Relaxed structures from a DFT study of Zr at the coincidence interface of Mo(110) with O-terminated α-quartz SiO2(0001)

They can include metastable forms and reference structures, such as a clean host or a free molecule. Learned potentials proposed many of the starting structures, and made any amorphous part.

A periodic cell (Mo100O72Si30Zr), relaxed in r2SCAN with the first 35 atoms held:
203
Lattice="-5.4572 7.7176 0 -11.8239 -5.1451 0 0.0711 -0.8247 23.7967" pbc="T T T"
Mo -11.497 -1.322 0.016
Mo -6.066 6.372 0.036
Mo -10.755 -3.882 0.142
Mo -14.227 -1.244 0.085
Mo -3.311 -1.147 0.101
Mo -9.755 1.146 0.109
Mo -10.728 4.047 0.104
Mo -8.928 -1.288 0.152
Mo -15.163 1.236 0.177
Mo -4.249 1.394 0.173
Mo -5.194 3.97 0.153
Si -12.531 -2.792 21.05
Si -7.523 -2.19 21.165
Si -2.848 -1.933 21.163
Si -14.877 1.474 21.179
Si -10.098 1.715 21.177
Si -5.642 1.717 21.191
O -11.284 -2.181 21.86
O -13.486 1.748 22.001
O -7.02 1.66 22.048
O -8.462 -3.113 22.134
O -4.182 -2.129 22.053
O -1.855 1.932 22.136
O -6.837 -1.115 22.19
O -10.925 0.724 22.181
O -9.459 2.805 22.216
O -1.784 -1.354 22.317
O -4.506 1.902 22.337
O -16.039 1.476 22.351
Mo -13.236 3.101 23.634
Mo -7.103 0.399 23.694
Mo -1.542 0.508 23.728
Mo -12.432 0.595 23.664
Mo -7.851 2.904 23.659
Mo -5.852 -2.061 23.792
Mo -11.585 2.617 2.14
Mo -11.58 -5.106 2.21
Mo -9.724 -2.567 2.225
Mo -7.019 -2.513 2.249
Mo -13.321 0.013 2.23
Mo -10.665 0.041 2.242
Mo -7.887 -0.007 2.248
Mo -5.201 0.035 2.207
Mo -14.247 2.585 2.197
Mo -8.795 2.59 2.154
Mo -6.118 2.615 2.203
Mo -3.336 2.593 2.225
Mo -9.714 5.156 2.213
Mo -7.018 5.181 2.208
Mo -12.467 -2.545 2.251
Mo -2.426 0.028 2.281
Mo -4.253 5.174 2.263
Mo -6.078 -1.276 4.45
Mo -9.741 1.319 4.435
Mo -7.004 1.311 4.447
Mo -13.352 3.881 4.448
Mo -10.622 3.876 4.435
Mo -7.912 3.88 4.442
Mo -10.628 -3.841 4.468
Mo -14.266 -1.259 4.475
Mo -11.541 -1.279 4.479
Mo -3.365 -1.258 4.461
Mo -8.831 -1.248 4.459
Mo -15.183 1.315 4.46
Mo -12.45 1.313 4.454
Mo -4.27 1.306 4.472
Mo -1.539 1.312 4.465
Mo -5.18 3.871 4.458
Mo -6.086 6.443 4.477
Mo -11.547 -5.106 6.685
Mo -12.455 -2.551 6.699
Mo -9.725 -2.556 6.692
Mo -6.996 -2.549 6.664
Mo -13.361 0.011 6.676
Mo -10.644 0.023 6.689
Mo -7.907 0.013 6.662
Mo -5.175 0.028 6.677
Mo -2.443 0.015 6.707
Mo -14.273 2.598 6.679
Mo -11.547 2.6 6.685
Mo -8.82 2.597 6.669
Mo -6.092 2.599 6.667
Mo -3.35 2.591 6.692
Mo -9.721 5.161 6.68
Mo -6.991 5.165 6.674
Mo -4.254 5.163 6.682
Mo -10.621 -3.814 8.925
Mo -14.283 -1.278 8.939
Mo -6.057 -1.296 8.904
Mo -3.333 -1.268 8.921
Mo -8.848 -1.238 8.895
Mo -15.189 1.319 8.88
Mo -12.456 1.312 8.875
Mo -9.722 1.292 8.897
Mo -7.01 1.331 8.874
Mo -4.226 1.277 8.898
Mo -13.375 3.874 8.928
Mo -10.633 3.861 8.928
Mo -7.952 3.893 8.942
Mo -5.166 3.894 8.904
Mo -6.077 6.458 8.863
Mo -11.547 -1.262 9.003
Mo -1.524 1.314 9.011
Mo -11.488 -5.132 11.015
Mo -7.807 0.011 10.992
Mo -13.446 0.108 11.019
Mo -5.237 0.067 10.975
Mo -11.52 2.455 10.983
Mo -6 2.529 10.973
Mo -6.86 5.27 11.024
Mo -7.113 -2.441 11.065
Mo -14.226 2.595 11.148
Mo -4.302 5.192 11.136
Mo -9.564 -2.455 11.2
Mo -10.839 -0.049 11.233
Mo -2.277 0.051 11.202
Mo -8.926 2.374 11.166
Mo -3.544 2.529 11.201
Zr -9.748 5.141 11.428
O -7.329 3.431 12.396
O -10.206 -4.059 12.499
O -14.703 -0.963 12.479
O -4.19 -0.782 12.622
O -12.752 2.607 12.747
O -5.962 -2.906 12.818
O -12.401 -0.087 12.796
O -0.639 0.193 12.818
O -8.532 0.907 12.772
O -5.661 5.263 12.83
O -10.037 -1.243 12.852
O -2.984 1.408 12.864
Si -6.464 4.122 13.63
Si -13.574 -0.766 13.69
Si -11.17 -4.653 13.751
Si -9.144 -0.221 13.773
Si -3.667 0.252 13.768
Si -12.009 3.624 13.767
O -13.041 -2.138 14.296
O -15.7 1.865 14.288
O -5.436 3.11 14.325
O -7.934 -0.975 14.53
O -10.78 2.938 14.577
O -2.587 -0.498 14.699
O -4.889 0.649 14.734
O -7.495 4.654 14.735
O -7.619 -3.545 14.855
O -10.106 0.418 14.898
O -14.191 -0.023 14.976
O -11.533 -3.914 15.145
Si -5.452 1.964 15.46
Si -7.818 -2.145 15.638
Si -15.207 1.069 15.592
Si -8.056 5.888 15.602
Si -12.542 -2.769 15.684
Si -10.519 1.769 15.666
O -4.081 -2.257 16.039
O -6.94 1.708 15.989
O -4.677 5.563 16.324
O -9.162 -2.208 16.497
O -11.862 1.48 16.485
O -6.585 -1.866 16.622
O -11.726 -1.761 16.648
O -1.976 1.852 16.553
O -14.411 1.931 16.705
O -9.369 2.195 16.712
O -4.538 2.418 16.694
O -7.161 6.184 16.9
Si -5.119 -2.006 17.243
Si -7.891 1.898 17.276
Si -10.367 -1.909 17.513
Si -13.028 1.802 17.54
Si -3.164 2.379 17.525
Si -5.674 6.065 17.504
O -4.743 -0.62 17.968
O -11.537 -5.384 18.052
O -14.739 -1.275 18.079
O -7.797 0.541 18.153
O -7.444 3.152 18.183
O -12.744 3.198 18.312
O -10.485 4.494 18.302
O -10.123 -0.553 18.363
O -10.439 -3.115 18.561
O -13.078 0.62 18.634
O -3.314 1.397 18.79
O -5.739 5.058 18.752
Si -10.955 -4.465 19.235
Si -8.793 -0.174 19.212
Si -11.507 3.668 19.25
Si -13.916 -0.587 19.288
Si -4.106 0.079 19.267
Si -6.664 3.903 19.376
O -12.983 -1.706 19.947
O -8.219 -1.52 19.874
O -10.866 2.357 19.917
O -3.018 -0.853 19.989
O -15.184 2.573 20.039
O -5.644 2.946 20.158
O -12.145 -4.16 20.274
O -5.306 0.41 20.301
O -14.868 0.027 20.446
O -8.986 0.828 20.439
O -6.41 -3.127 20.5
O -7.73 4.456 20.457

A periodic cell (Mo100O72Si30Zr), relaxed in r2SCAN with the first 35 atoms held:
203
Lattice="-5.4572 7.7176 0 -11.8239 -5.1451 0 0.0711 -0.8247 23.7967" pbc="T T T"
Mo -11.497 -1.322 0.016
Mo -6.066 6.372 0.036
Mo -10.755 -3.882 0.142
Mo -14.227 -1.244 0.085
Mo -3.311 -1.147 0.101
Mo -9.755 1.146 0.109
Mo -10.728 4.047 0.104
Mo -8.928 -1.288 0.152
Mo -15.163 1.236 0.177
Mo -4.249 1.394 0.173
Mo -5.194 3.97 0.153
Si -12.531 -2.792 21.05
Si -7.523 -2.19 21.165
Si -2.848 -1.933 21.163
Si -14.877 1.474 21.179
Si -10.098 1.715 21.177
Si -5.642 1.717 21.191
O -11.284 -2.181 21.86
O -13.486 1.748 22.001
O -7.02 1.66 22.048
O -8.462 -3.113 22.134
O -4.182 -2.129 22.053
O -1.855 1.932 22.136
O -6.837 -1.115 22.19
O -10.925 0.724 22.181
O -9.459 2.805 22.216
O -1.784 -1.354 22.317
O -4.506 1.902 22.337
O -16.039 1.476 22.351
Mo -13.236 3.101 23.634
Mo -7.103 0.399 23.694
Mo -1.542 0.508 23.728
Mo -12.432 0.595 23.664
Mo -7.851 2.904 23.659
Mo -5.852 -2.061 23.792
Mo -11.584 2.62 2.142
Mo -11.579 -5.105 2.207
Mo -9.723 -2.566 2.225
Mo -7.017 -2.51 2.249
Mo -13.32 0.016 2.23
Mo -10.664 0.045 2.241
Mo -7.888 -0.005 2.248
Mo -5.199 0.036 2.207
Mo -14.248 2.587 2.199
Mo -8.793 2.592 2.155
Mo -6.117 2.616 2.204
Mo -3.335 2.595 2.223
Mo -9.713 5.157 2.214
Mo -7.017 5.182 2.209
Mo -12.466 -2.542 2.255
Mo -2.425 0.029 2.28
Mo -4.251 5.173 2.262
Mo -6.078 -1.273 4.45
Mo -9.737 1.321 4.439
Mo -7 1.314 4.443
Mo -13.353 3.885 4.449
Mo -10.62 3.879 4.433
Mo -7.911 3.879 4.445
Mo -10.627 -3.835 4.474
Mo -14.265 -1.254 4.477
Mo -11.539 -1.276 4.477
Mo -3.362 -1.255 4.462
Mo -8.829 -1.243 4.465
Mo -15.182 1.321 4.459
Mo -12.445 1.319 4.454
Mo -4.269 1.309 4.473
Mo -1.536 1.313 4.465
Mo -5.177 3.875 4.46
Mo -6.081 6.442 4.472
Mo -11.538 -5.094 6.691
Mo -6.997 -2.552 6.672
Mo -12.452 -2.537 6.695
Mo -9.719 -2.545 6.693
Mo -13.359 0.016 6.674
Mo -10.644 0.033 6.686
Mo -7.902 0.013 6.676
Mo -5.173 0.033 6.673
Mo -2.427 0.026 6.694
Mo -14.268 2.596 6.676
Mo -11.554 2.604 6.684
Mo -8.809 2.6 6.673
Mo -6.089 2.6 6.68
Mo -3.345 2.599 6.691
Mo -9.718 5.165 6.675
Mo -6.986 5.173 6.68
Mo -4.254 5.165 6.694
Mo -10.639 -3.84 8.896
Mo -14.271 -1.274 8.945
Mo -6.064 -1.291 8.898
Mo -3.353 -1.262 8.908
Mo -8.853 -1.232 8.904
Mo -15.172 1.297 8.887
Mo -12.46 1.317 8.868
Mo -9.702 1.326 8.901
Mo -7.001 1.333 8.902
Mo -4.206 1.281 8.889
Mo -10.613 3.871 8.918
Mo -7.92 3.889 8.944
Mo -5.153 3.889 8.931
Mo -6.082 6.447 8.87
Mo -11.565 -1.234 8.986
Mo -1.511 1.33 9.018
Mo -13.393 3.903 8.977
Mo -5.173 0.044 10.943
Mo -11.517 2.507 10.928
Mo -6.998 5.289 10.922
Mo -11.484 -5.177 11.034
Mo -7.853 -0.047 10.977
Mo -5.953 2.426 11.05
Mo -7.006 -2.376 11.08
Mo -13.392 0.115 11.086
Mo -4.273 5.167 11.118
Mo -2.275 0.061 11.178
Mo -10.706 0.197 11.165
Mo -14.228 2.507 11.158
Mo -3.499 2.528 11.213
Mo -8.764 2.796 11.279
Mo -9.738 5.003 11.268
Zr -9.832 -2.496 11.352
O -14.689 -0.983 12.506
O -4.076 -0.812 12.502
O -10.246 -4.198 12.59
O -8.971 0.816 12.556
O -12.716 2.868 12.634
O -5.792 5.019 12.646
O -7.189 2.821 12.735
O -5.823 -2.734 12.826
O -0.67 0.001 12.839
O -12.511 0.124 12.941
O -2.932 1.387 12.851
O -10.232 -1.313 12.987
Si -3.671 0.222 13.712
Si -11.913 3.78 13.722
Si -6.469 3.957 13.659
Si -11.233 -4.818 13.799
Si -13.591 -0.758 13.752
Si -9.32 -0.234 13.779
O -12.965 -2.139 14.259
O -15.805 1.672 14.339
O -8.001 -0.863 14.478
O -10.758 2.976 14.523
O -5.301 3.257 14.522
O -4.932 0.689 14.602
O -2.65 -0.51 14.714
O -7.515 4.643 14.667
O -7.538 -3.414 14.804
O -10.165 0.464 14.947
O -14.251 -0.162 15.098
O -11.575 -4.01 15.152
Si -5.415 1.959 15.473
Si -7.798 -2.028 15.59
Si -8.074 5.846 15.571
Si -12.52 -2.794 15.657
Si -15.251 0.962 15.674
Si -10.531 1.85 15.666
O -4.092 -2.303 16.038
O -6.927 1.728 15.967
O -9.121 -2.179 16.475
O -11.874 1.613 16.495
O -1.961 1.863 16.534
O -4.685 5.48 16.462
O -11.684 -1.796 16.613
O -6.566 -1.713 16.563
O -14.441 1.92 16.699
O -9.353 2.254 16.69
O -4.529 2.242 16.773
O -7.175 6.148 16.869
Si -5.129 -1.977 17.224
Si -7.88 1.926 17.254
Si -10.335 -1.919 17.493
Si -13.062 1.825 17.548
Si -3.131 2.34 17.547
Si -5.723 6.066 17.552
O -11.584 -5.36 18.042
O -4.696 -0.617 17.964
O -14.755 -1.304 18.092
O -7.809 0.572 18.14
O -7.426 3.174 18.171
O -10.576 4.507 18.267
O -10.113 -0.566 18.355
O -12.817 3.196 18.376
O -10.403 -3.132 18.535
O -13.082 0.598 18.594
O -3.224 1.374 18.831
O -5.811 5.128 18.85
Si -10.957 -4.464 19.221
Si -8.787 -0.167 19.201
Si -13.917 -0.596 19.281
Si -4.074 0.08 19.27
Si -11.54 3.667 19.259
Si -6.69 3.906 19.404
O -12.973 -1.702 19.946
O -8.191 -1.509 19.861
O -10.858 2.364 19.91
O -2.999 -0.874 19.98
O -15.197 2.557 20.027
O -5.652 2.948 20.16
O -12.134 -4.151 20.27
O -5.282 0.417 20.295
O -14.856 0.027 20.445
O -8.991 0.821 20.439
O -6.405 -3.136 20.525
O -7.771 4.419 20.489

A periodic cell (Mo100O72Si30Zr), relaxed in r2SCAN with the first 35 atoms held:
203
Lattice="-5.4572 7.7176 0 -11.8239 -5.1451 0 0.0711 -0.8247 23.7967" pbc="T T T"
Mo -11.497 -1.322 0.016
Mo -6.066 6.372 0.036
Mo -10.755 -3.882 0.142
Mo -14.227 -1.244 0.085
Mo -3.311 -1.147 0.101
Mo -9.755 1.146 0.109
Mo -10.728 4.047 0.104
Mo -8.928 -1.288 0.152
Mo -15.163 1.236 0.177
Mo -4.249 1.394 0.173
Mo -5.194 3.97 0.153
Si -12.531 -2.792 21.05
Si -7.523 -2.19 21.165
Si -2.848 -1.933 21.163
Si -14.877 1.474 21.179
Si -10.098 1.715 21.177
Si -5.642 1.717 21.191
O -11.284 -2.181 21.86
O -13.486 1.748 22.001
O -7.02 1.66 22.048
O -8.462 -3.113 22.134
O -4.182 -2.129 22.053
O -1.855 1.932 22.136
O -6.837 -1.115 22.19
O -10.925 0.724 22.181
O -9.459 2.805 22.216
O -1.784 -1.354 22.317
O -4.506 1.902 22.337
O -16.039 1.476 22.351
Mo -13.236 3.101 23.634
Mo -7.103 0.399 23.694
Mo -1.542 0.508 23.728
Mo -12.432 0.595 23.664
Mo -7.851 2.904 23.659
Mo -5.852 -2.061 23.792
Mo -11.585 2.617 2.141
Mo -11.579 -5.107 2.211
Mo -9.722 -2.568 2.225
Mo -7.02 -2.513 2.249
Mo -13.321 0.012 2.228
Mo -10.665 0.04 2.244
Mo -7.888 -0.007 2.246
Mo -5.201 0.034 2.207
Mo -14.247 2.584 2.198
Mo -8.793 2.589 2.152
Mo -6.116 2.615 2.204
Mo -3.335 2.591 2.227
Mo -9.713 5.156 2.212
Mo -7.017 5.18 2.207
Mo -12.466 -2.544 2.252
Mo -2.424 0.027 2.281
Mo -4.25 5.172 2.263
Mo -6.076 -1.278 4.447
Mo -9.739 1.315 4.432
Mo -7.004 1.309 4.446
Mo -13.352 3.879 4.449
Mo -10.622 3.872 4.428
Mo -7.912 3.879 4.443
Mo -10.63 -3.841 4.472
Mo -14.261 -1.261 4.48
Mo -11.539 -1.281 4.477
Mo -8.832 -1.25 4.463
Mo -3.362 -1.259 4.461
Mo -15.178 1.311 4.46
Mo -12.447 1.313 4.456
Mo -4.268 1.307 4.468
Mo -1.537 1.306 4.472
Mo -5.179 3.87 4.458
Mo -6.08 6.441 4.474
Mo -11.535 -5.122 6.688
Mo -12.448 -2.56 6.714
Mo -9.729 -2.557 6.698
Mo -6.993 -2.555 6.66
Mo -13.353 0 6.681
Mo -10.642 0.02 6.696
Mo -7.906 0.009 6.659
Mo -5.171 0.029 6.673
Mo -2.433 0.021 6.695
Mo -14.276 2.596 6.681
Mo -11.544 2.593 6.68
Mo -8.822 2.6 6.669
Mo -6.086 2.597 6.663
Mo -3.353 2.592 6.689
Mo -9.717 5.168 6.68
Mo -6.988 5.168 6.674
Mo -4.253 5.158 6.688
Mo -10.613 -3.826 8.945
Mo -14.272 -1.284 8.948
Mo -6.069 -1.299 8.891
Mo -3.345 -1.301 8.924
Mo -8.847 -1.238 8.908
Mo -15.162 1.298 8.879
Mo -12.454 1.317 8.88
Mo -9.715 1.297 8.905
Mo -7.014 1.332 8.869
Mo -4.217 1.263 8.896
Mo -1.512 1.322 8.945
Mo -13.37 3.871 8.933
Mo -10.624 3.873 8.929
Mo -7.941 3.878 8.919
Mo -5.16 3.897 8.898
Mo -6.099 6.459 8.897
Mo -11.543 -1.258 9.035
Mo -11.347 -5.159 11.019
Mo -7.811 0.035 10.977
Mo -5.276 0.029 10.96
Mo -13.42 0.102 11.035
Mo -11.498 2.49 10.962
Mo -5.995 2.517 10.97
Mo -6.928 5.139 11.009
Mo -7.081 -2.428 11.061
Mo -4.281 5.198 11.139
Mo -9.543 -2.443 11.229
Mo -10.815 -0.031 11.233
Mo -3.575 2.547 11.24
Mo -14.209 2.609 11.153
Mo -8.92 2.585 11.163
Mo -9.741 5.131 11.23
Zr -2.324 0.041 11.411
O -10.151 -4.054 12.54
O -14.687 -0.94 12.499
O -7.247 3.286 12.48
O -4.142 -0.787 12.561
O -8.699 0.91 12.667
O -12.705 2.687 12.717
O -5.875 -2.843 12.76
O -12.403 -0.014 12.833
O -0.616 0.254 12.794
O -5.691 5.257 12.799
O -10.07 -1.273 12.875
O -3.098 1.458 12.997
Si -13.562 -0.734 13.711
Si -11.941 3.704 13.725
Si -6.432 4.109 13.655
Si -11.152 -4.633 13.757
Si -9.198 -0.202 13.755
Si -3.79 0.242 13.806
O -13.008 -2.107 14.294
O -15.747 1.838 14.294
O -5.375 3.157 14.399
O -7.947 -0.884 14.518
O -10.751 2.983 14.562
O -2.686 -0.497 14.718
O -5.051 0.604 14.727
O -7.477 4.671 14.731
O -7.563 -3.448 14.792
O -10.14 0.451 14.885
O -14.199 -0.018 15.004
O -11.528 -3.904 15.149
Si -5.487 1.964 15.48
Si -7.805 -2.075 15.606
Si -15.23 1.066 15.606
Si -8.076 5.877 15.605
Si -12.534 -2.752 15.682
Si -10.544 1.805 15.653
O -6.992 1.786 15.985
O -4.085 -2.3 16.061
O -4.687 5.549 16.348
O -11.904 1.529 16.445
O -9.151 -2.189 16.463
O -1.97 1.864 16.544
O -6.584 -1.804 16.608
O -11.715 -1.754 16.654
O -14.443 1.957 16.704
O -9.416 2.202 16.737
O -4.547 2.322 16.725
O -7.169 6.206 16.888
Si -5.129 -1.994 17.247
Si -7.93 1.929 17.286
Si -10.346 -1.909 17.5
Si -13.053 1.814 17.527
Si -3.159 2.358 17.532
Si -5.691 6.071 17.511
O -4.726 -0.611 17.963
O -11.544 -5.38 18.053
O -14.76 -1.29 18.081
O -7.798 0.568 18.152
O -7.485 3.179 18.197
O -12.765 3.193 18.328
O -10.524 4.51 18.31
O -10.107 -0.559 18.358
O -10.41 -3.124 18.539
O -13.091 0.608 18.597
O -3.275 1.385 18.807
O -5.766 5.071 18.764
Si -10.946 -4.461 19.227
Si -8.782 -0.169 19.21
Si -13.922 -0.592 19.277
Si -4.093 0.078 19.268
Si -11.523 3.661 19.258
Si -6.677 3.905 19.387
O -12.984 -1.703 19.946
O -8.193 -1.514 19.862
O -10.862 2.352 19.911
O -3.011 -0.87 19.979
O -15.182 2.575 20.039
O -5.651 2.937 20.145
O -12.136 -4.15 20.265
O -5.292 0.409 20.304
O -14.866 0.031 20.437
O -8.986 0.821 20.445
O -6.417 -3.149 20.522
O -7.73 4.443 20.485

A periodic cell (Mo100O72Si30Zr), relaxed in r2SCAN with the first 35 atoms held:
203
Lattice="-5.4572 7.7176 0 -11.8239 -5.1451 0 0.0711 -0.8247 23.7967" pbc="T T T"
Mo -11.497 -1.322 0.016
Mo -6.066 6.372 0.036
Mo -10.755 -3.882 0.142
Mo -14.227 -1.244 0.085
Mo -3.311 -1.147 0.101
Mo -9.755 1.146 0.109
Mo -10.728 4.047 0.104
Mo -8.928 -1.288 0.152
Mo -15.163 1.236 0.177
Mo -4.249 1.394 0.173
Mo -5.194 3.97 0.153
Si -12.531 -2.792 21.05
Si -7.523 -2.19 21.165
Si -2.848 -1.933 21.163
Si -14.877 1.474 21.179
Si -10.098 1.715 21.177
Si -5.642 1.717 21.191
O -11.284 -2.181 21.86
O -13.486 1.748 22.001
O -7.02 1.66 22.048
O -8.462 -3.113 22.134
O -4.182 -2.129 22.053
O -1.855 1.932 22.136
O -6.837 -1.115 22.19
O -10.925 0.724 22.181
O -9.459 2.805 22.216
O -1.784 -1.354 22.317
O -4.506 1.902 22.337
O -16.039 1.476 22.351
Mo -13.236 3.101 23.634
Mo -7.103 0.399 23.694
Mo -1.542 0.508 23.728
Mo -12.432 0.595 23.664
Mo -7.851 2.904 23.659
Mo -5.852 -2.061 23.792
Mo -11.587 2.618 2.143
Mo -11.583 -5.105 2.209
Mo -9.728 -2.568 2.226
Mo -13.324 0.013 2.23
Mo -10.668 0.043 2.244
Mo -7.893 -0.007 2.249
Mo -5.206 0.036 2.208
Mo -14.249 2.585 2.2
Mo -8.796 2.591 2.156
Mo -6.122 2.615 2.205
Mo -3.34 2.593 2.225
Mo -9.716 5.157 2.214
Mo -7.02 5.181 2.207
Mo -12.471 -2.544 2.252
Mo -7.023 -2.512 2.251
Mo -2.43 0.029 2.282
Mo -4.255 5.174 2.261
Mo -6.085 -1.276 4.449
Mo -9.747 1.318 4.44
Mo -13.36 3.882 4.449
Mo -10.627 3.874 4.434
Mo -7.919 3.879 4.448
Mo -10.635 -3.837 4.468
Mo -14.274 -1.255 4.477
Mo -11.55 -1.28 4.48
Mo -3.37 -1.258 4.459
Mo -8.839 -1.244 4.466
Mo -15.185 1.316 4.461
Mo -12.45 1.313 4.464
Mo -7.012 1.312 4.451
Mo -4.278 1.309 4.468
Mo -1.547 1.311 4.466
Mo -5.188 3.873 4.46
Mo -6.086 6.443 4.47
Mo -11.554 -5.108 6.68
Mo -9.737 -2.553 6.695
Mo -7.005 -2.555 6.662
Mo -12.455 -2.543 6.699
Mo -13.366 0.009 6.685
Mo -10.646 0.032 6.712
Mo -7.92 0.016 6.669
Mo -5.187 0.029 6.675
Mo -2.444 0.021 6.69
Mo -14.29 2.594 6.678
Mo -11.559 2.598 6.681
Mo -8.834 2.598 6.679
Mo -6.101 2.595 6.672
Mo -3.364 2.593 6.692
Mo -9.733 5.159 6.68
Mo -7.007 5.162 6.683
Mo -4.272 5.158 6.687
Mo -10.629 -3.82 8.927
Mo -14.291 -1.28 8.939
Mo -6.091 -1.292 8.878
Mo -3.374 -1.257 8.901
Mo -8.867 -1.241 8.904
Mo -15.186 1.305 8.883
Mo -12.468 1.308 8.876
Mo -9.76 1.301 8.931
Mo -7.044 1.333 8.899
Mo -4.242 1.273 8.89
Mo -13.383 3.872 8.919
Mo -7.92 3.891 8.936
Mo -5.179 3.893 8.917
Mo -6.093 6.447 8.871
Mo -11.573 -1.263 9.022
Mo -1.548 1.311 8.996
Mo -10.602 3.864 8.957
Mo -11.483 -5.161 11.002
Mo -7.112 -2.494 11.019
Mo -7.859 -0.05 10.985
Mo -5.295 0.012 10.986
Mo -13.437 0.075 11.033
Mo -11.687 2.502 11.033
Mo -5.983 2.467 11.026
Mo -7.046 5.301 10.987
Mo -4.317 5.181 11.127
Mo -9.575 -2.504 11.219
Mo -10.812 -0.035 11.248
Mo -2.24 0.08 11.183
Mo -3.546 2.514 11.18
Mo -14.235 2.583 11.163
Mo -9.649 5.315 11.155
Zr -8.819 2.557 11.464
O -10.212 -4.133 12.503
O -14.721 -0.985 12.486
O -11.297 4.391 12.497
O -4.519 -0.924 12.71
O -8.875 0.743 12.687
O -5.784 5.136 12.721
O -12.41 -0.139 12.816
O -0.67 0.17 12.792
O -3.08 1.248 12.79
O -7.124 2.917 12.757
O -10.142 -1.439 12.908
O -12.878 2.473 12.867
Si -11.202 -4.712 13.737
Si -13.594 -0.801 13.704
Si -3.793 0.12 13.725
Si -11.942 3.476 13.717
Si -6.384 4.009 13.708
Si -9.268 -0.391 13.793
O -13.124 -2.197 14.315
O -15.795 1.765 14.284
O -7.937 -1.005 14.475
O -10.684 2.761 14.459
O -5.206 3.26 14.52
O -2.659 -0.603 14.611
O -4.899 0.683 14.745
O -7.367 -3.499 14.837
O -7.441 4.585 14.772
O -14.175 -0.028 14.989
O -10.146 0.256 14.98
O -11.544 -3.95 15.118
Si -5.371 2.001 15.521
Si -7.73 -2.136 15.617
Si -15.215 1.041 15.601
Si -8.046 5.832 15.578
Si -12.538 -2.805 15.681
Si -10.497 1.676 15.657
O -6.896 1.787 15.979
O -4.061 -2.315 16.061
O -9.095 -2.303 16.441
O -4.641 5.53 16.393
O -11.863 1.52 16.465
O -11.665 -1.797 16.596
O -6.549 -1.762 16.63
O -1.927 1.815 16.611
O -14.405 1.962 16.663
O -9.347 2.138 16.682
O -4.51 2.304 16.83
O -7.138 6.221 16.847
Si -5.087 -1.979 17.255
Si -7.86 1.917 17.262
Si -10.299 -1.947 17.454
Si -13.034 1.826 17.519
Si -5.679 6.074 17.512
Si -3.104 2.348 17.592
O -11.533 -5.374 18.048
O -4.666 -0.595 17.96
O -14.701 -1.283 18.082
O -7.738 0.574 18.161
O -7.478 3.186 18.178
O -10.039 -0.573 18.271
O -12.746 3.214 18.304
O -10.5 4.523 18.319
O -10.399 -3.12 18.54
O -13.079 0.64 18.61
O -5.783 5.088 18.774
O -3.229 1.405 18.889
Si -10.941 -4.456 19.225
Si -8.757 -0.168 19.185
Si -13.895 -0.573 19.286
Si -4.069 0.091 19.286
Si -11.512 3.673 19.254
Si -6.684 3.907 19.383
O -8.193 -1.512 19.862
O -10.868 2.36 19.915
O -12.958 -1.68 19.959
O -2.995 -0.87 19.985
O -15.181 2.578 20.041
O -5.659 2.935 20.142
O -12.135 -4.144 20.257
O -5.286 0.407 20.306
O -14.861 0.033 20.436
O -9.004 0.818 20.417
O -6.414 -3.141 20.518
O -7.741 4.438 20.483
